Relaxed structures from a DFT study of SiClN(CH3)2 adsorbed on Si-terminated ZrSi2(021) (axes c < a < b)

They can include metastable forms and reference structures, such as a clean host or a free molecule. Learned potentials proposed many of the starting structures, and made any amorphous part.

A slab (C2ClH6NSi37Zr18), relaxed in rev-vdW-DF2 with the first 30 atoms held:
65
Lattice="9.9472 0 0 -3.7619 9.2084 0 0 0 27.5" pbc="T T F"
Si 2.498 0.55 6
Si 4.559 3.619 6
Si 6.621 6.689 6
Si 7.399 1.712 6.352
Si -0.487 4.781 6.352
Si 1.575 7.851 6.352
Zr 9.669 0.187 7.045
Zr 1.783 3.256 7.045
Zr 3.845 6.326 7.045
Zr 4.782 1.242 7.301
Zr 6.844 4.311 7.301
Zr -1.041 7.381 7.301
Si -0.833 2.787 7.993
Si 1.229 5.856 7.993
Si 3.291 8.926 7.993
Si 2.007 0.879 8.345
Si 4.068 3.949 8.345
Si 6.13 7.018 8.345
Si 5.917 2.707 9.291
Si -1.969 5.777 9.291
Si 0.093 8.846 9.291
Si 8.756 0.8 9.642
Si 0.871 3.869 9.642
Si 2.932 6.939 9.642
Zr 3.141 2.345 10.335
Zr 5.202 5.414 10.335
Zr -2.683 8.484 10.335
Zr 6.14 0.33 10.591
Zr 8.202 3.4 10.591
Zr 0.316 6.469 10.591
Si 0.523 1.875 11.296
Si 2.573 4.968 11.258
Si 4.639 8.025 11.265
Si 5.4 3.076 11.647
Si -2.49 6.14 11.68
Si -0.447 9.179 11.682
Si 7.22 1.844 12.581
Si -0.664 4.893 12.573
Si 1.373 7.981 12.639
Si 4.284 6.004 12.945
Si 2.289 2.971 12.981
Si -3.559 9.041 13.024
Zr 4.571 1.421 13.597
Zr 6.6 4.467 13.643
Zr -1.304 7.483 13.742
Zr -0.413 2.498 13.847
Zr 3.741 8.639 13.818
Zr 1.659 5.561 13.866
Si 1.839 1.11 14.448
Si 3.886 4.109 14.522
Si 5.864 7.07 14.483
Si 7.024 1.955 14.926
Si -0.857 4.981 14.902
Si 1.325 8.135 15.016
Si 3.333 0.208 16.025
N -1.454 8.048 16.547
H -3.291 9.138 16.515
H 0.183 6.791 17.092
C -2.752 8.425 17.153
H 6.573 7.526 17.279
C -0.807 7.086 17.466
H -1.435 6.185 17.552
Cl 3.892 1.262 17.766
H -2.592 8.887 18.144
H -0.691 7.531 18.471

A slab (C2ClH6NSi37Zr18), relaxed in rev-vdW-DF2 with the first 30 atoms held:
65
Lattice="9.9472 0 0 -3.7619 9.2084 0 0 0 27.5" pbc="T T F"
Si 2.498 0.55 6
Si 4.559 3.619 6
Si 6.621 6.689 6
Si 7.399 1.712 6.352
Si -0.487 4.781 6.352
Si 1.575 7.851 6.352
Zr 9.669 0.187 7.045
Zr 1.783 3.256 7.045
Zr 3.845 6.326 7.045
Zr 4.782 1.242 7.301
Zr 6.844 4.311 7.301
Zr -1.041 7.381 7.301
Si -0.833 2.787 7.993
Si 1.229 5.856 7.993
Si 3.291 8.926 7.993
Si 2.007 0.879 8.345
Si 4.068 3.949 8.345
Si 6.13 7.018 8.345
Si 5.917 2.707 9.291
Si -1.969 5.777 9.291
Si 0.093 8.846 9.291
Si 8.756 0.8 9.642
Si 0.871 3.869 9.642
Si 2.932 6.939 9.642
Zr 3.141 2.345 10.335
Zr 5.202 5.414 10.335
Zr -2.683 8.484 10.335
Zr 6.14 0.33 10.591
Zr 8.202 3.4 10.591
Zr 0.316 6.469 10.591
Si 0.508 1.885 11.272
Si 2.562 4.951 11.279
Si 4.648 8.012 11.306
Si 5.398 3.036 11.647
Si -2.467 6.106 11.637
Si -0.405 9.207 11.632
Si 7.235 1.802 12.574
Si 1.407 7.968 12.587
Si -0.683 4.923 12.673
Si 2.239 2.943 12.974
Si 4.271 5.958 13.022
Si -3.571 9.116 13.028
Zr 4.544 1.403 13.635
Zr 6.589 4.419 13.583
Zr -1.26 7.59 13.589
Zr 3.712 8.627 13.83
Zr -0.402 2.49 13.865
Zr 1.651 5.558 13.868
Si 6.01 7.059 14.443
Si 1.835 1.04 14.529
Si 3.846 4.032 14.512
Si 7.012 1.939 14.907
Si 1.174 8.11 14.928
Si -0.92 4.949 15.091
Si -1.781 6.941 16.079
N 6.294 6.977 16.405
H -3.634 9.104 16.575
H 6.045 4.881 16.666
H 4.769 8.314 17.035
C 5.709 5.819 17.127
H 4.61 5.864 17.081
C 5.868 8.235 17.081
Cl -1.03 7.228 18.028
H 6.193 8.22 18.132
H 6.041 5.849 18.177

A slab (C2ClH6NSi37Zr18), relaxed in rev-vdW-DF2 with the first 30 atoms held:
65
Lattice="9.9472 0 0 -3.7619 9.2084 0 0 0 27.5" pbc="T T F"
Si 2.498 0.55 6
Si 4.559 3.619 6
Si 6.621 6.689 6
Si 7.399 1.712 6.352
Si -0.487 4.781 6.352
Si 1.575 7.851 6.352
Zr 9.669 0.187 7.045
Zr 1.783 3.256 7.045
Zr 3.845 6.326 7.045
Zr 4.782 1.242 7.301
Zr 6.844 4.311 7.301
Zr -1.041 7.381 7.301
Si -0.833 2.787 7.993
Si 1.229 5.856 7.993
Si 3.291 8.926 7.993
Si 2.007 0.879 8.345
Si 4.068 3.949 8.345
Si 6.13 7.018 8.345
Si 5.917 2.707 9.291
Si -1.969 5.777 9.291
Si 0.093 8.846 9.291
Si 8.756 0.8 9.642
Si 0.871 3.869 9.642
Si 2.932 6.939 9.642
Zr 3.141 2.345 10.335
Zr 5.202 5.414 10.335
Zr -2.683 8.484 10.335
Zr 6.14 0.33 10.591
Zr 8.202 3.4 10.591
Zr 0.316 6.469 10.591
Si 0.509 1.885 11.289
Si 2.572 4.954 11.273
Si 4.634 8.024 11.273
Si 5.416 3.051 11.661
Si -2.476 6.11 11.661
Si -0.423 9.193 11.664
Si 7.232 1.817 12.581
Si -0.647 4.896 12.58
Si 1.406 7.965 12.567
Si 4.319 6.008 12.919
Si 2.22 2.912 13.014
Si -3.556 9.122 13.014
Zr 4.555 1.392 13.652
Zr 6.663 4.433 13.672
Zr -1.266 7.535 13.652
Zr 1.673 5.584 13.816
Zr 3.711 8.618 13.816
Zr -0.399 2.495 13.882
Si 3.957 4.106 14.466
Si 5.943 7.063 14.465
Si 1.818 1.006 14.57
Si 7.03 1.921 14.915
Si -0.819 5.044 14.915
Si 1.209 8.097 14.897
Si 4.897 5.622 16.052
N 6.17 4.766 16.906
H 5.061 2.973 17.091
H -2.532 6.47 17.085
Cl 3.632 6.476 17.535
C 5.799 3.563 17.655
C 7.147 5.565 17.651
H 6.691 2.936 17.825
H -1.884 4.975 17.82
H 5.362 3.821 18.638
H 6.746 5.875 18.634

A slab (C2ClH6NSi37Zr18), relaxed in rev-vdW-DF2 with the first 30 atoms held:
65
Lattice="9.9472 0 0 -3.7619 9.2084 0 0 0 27.5" pbc="T T F"
Si 2.498 0.55 6
Si 4.559 3.619 6
Si 6.621 6.689 6
Si 7.399 1.712 6.352
Si -0.487 4.781 6.352
Si 1.575 7.851 6.352
Zr 9.669 0.187 7.045
Zr 1.783 3.256 7.045
Zr 3.845 6.326 7.045
Zr 4.782 1.242 7.301
Zr 6.844 4.311 7.301
Zr -1.041 7.381 7.301
Si -0.833 2.787 7.993
Si 1.229 5.856 7.993
Si 3.291 8.926 7.993
Si 2.007 0.879 8.345
Si 4.068 3.949 8.345
Si 6.13 7.018 8.345
Si 5.917 2.707 9.291
Si -1.969 5.777 9.291
Si 0.093 8.846 9.291
Si 8.756 0.8 9.642
Si 0.871 3.869 9.642
Si 2.932 6.939 9.642
Zr 3.141 2.345 10.335
Zr 5.202 5.414 10.335
Zr -2.683 8.484 10.335
Zr 6.14 0.33 10.591
Zr 8.202 3.4 10.591
Zr 0.316 6.469 10.591
Si 0.512 1.885 11.268
Si 2.585 4.944 11.298
Si 4.634 8.037 11.261
Si -2.479 6.143 11.644
Si 5.381 3.043 11.678
Si -0.426 9.2 11.669
Si 7.199 1.845 12.646
Si -0.657 4.911 12.58
Si 1.401 7.954 12.574
Si -3.605 9.078 12.947
Si 2.265 2.894 13.036
Si 4.351 6.035 12.986
Zr 6.641 4.503 13.593
Zr -1.287 7.54 13.641
Zr 4.523 1.331 13.688
Zr -0.386 2.504 13.83
Zr 1.65 5.563 13.848
Zr 3.716 8.631 13.866
Si 1.729 0.93 14.514
Si 3.889 4.17 14.463
Si 5.949 7.182 14.515
Si -0.86 5.037 14.921
Si 1.201 8.053 14.91
Si 7.125 1.969 15.036
Si 5.429 3.326 16.008
Cl 4.13 1.652 16.605
H 4.23 5.563 17.189
N 5.905 4.291 17.341
H 7.712 3.246 17.646
C 5.084 5.378 17.856
H 5.679 6.307 17.92
C 7.099 4.021 18.128
H 7.709 4.938 18.218
H 4.696 5.142 18.864
H 6.84 3.676 19.146

A slab (C2ClH6NSi37Zr18), relaxed in rev-vdW-DF2 with the first 30 atoms held:
65
Lattice="9.9472 0 0 -3.7619 9.2084 0 0 0 27.5" pbc="T T F"
Si 2.498 0.55 6
Si 4.559 3.619 6
Si 6.621 6.689 6
Si 7.399 1.712 6.352
Si -0.487 4.781 6.352
Si 1.575 7.851 6.352
Zr 9.669 0.187 7.045
Zr 1.783 3.256 7.045
Zr 3.845 6.326 7.045
Zr 4.782 1.242 7.301
Zr 6.844 4.311 7.301
Zr -1.041 7.381 7.301
Si -0.833 2.787 7.993
Si 1.229 5.856 7.993
Si 3.291 8.926 7.993
Si 2.007 0.879 8.345
Si 4.068 3.949 8.345
Si 6.13 7.018 8.345
Si 5.917 2.707 9.291
Si -1.969 5.777 9.291
Si 0.093 8.846 9.291
Si 8.756 0.8 9.642
Si 0.871 3.869 9.642
Si 2.932 6.939 9.642
Zr 3.141 2.345 10.335
Zr 5.202 5.414 10.335
Zr -2.683 8.484 10.335
Zr 6.14 0.33 10.591
Zr 8.202 3.4 10.591
Zr 0.316 6.469 10.591
Si 0.508 1.885 11.294
Si 2.573 4.955 11.282
Si 4.633 8.023 11.282
Si 5.413 3.039 11.648
Si -2.466 6.118 11.648
Si -0.425 9.193 11.664
Si 7.23 1.813 12.588
Si -0.645 4.899 12.587
Si 1.406 7.964 12.575
Si 4.319 6.008 12.926
Si 2.22 2.917 13.015
Si -3.562 9.119 13.016
Zr 6.654 4.439 13.604
Zr 4.551 1.396 13.65
Zr -1.272 7.537 13.652
Zr 1.675 5.581 13.834
Zr 3.713 8.617 13.834
Zr -0.406 2.5 13.885
Si 3.973 4.088 14.477
Si 5.96 7.053 14.482
Si 1.81 1.01 14.571
Si 7.012 1.943 14.927
Si -0.848 5.051 14.926
Si 1.195 8.106 14.902
Si 4.825 5.66 16.072
H 2.356 4.763 17.111
N 3.64 6.439 17.051
H 4.715 8.251 17.18
Cl 6.252 4.715 17.353
C 2.522 5.716 17.639
H 1.598 6.32 17.561
H 2.979 8.367 17.59
C 3.881 7.731 17.675
H 2.696 5.491 18.708
H 4.127 7.626 18.749
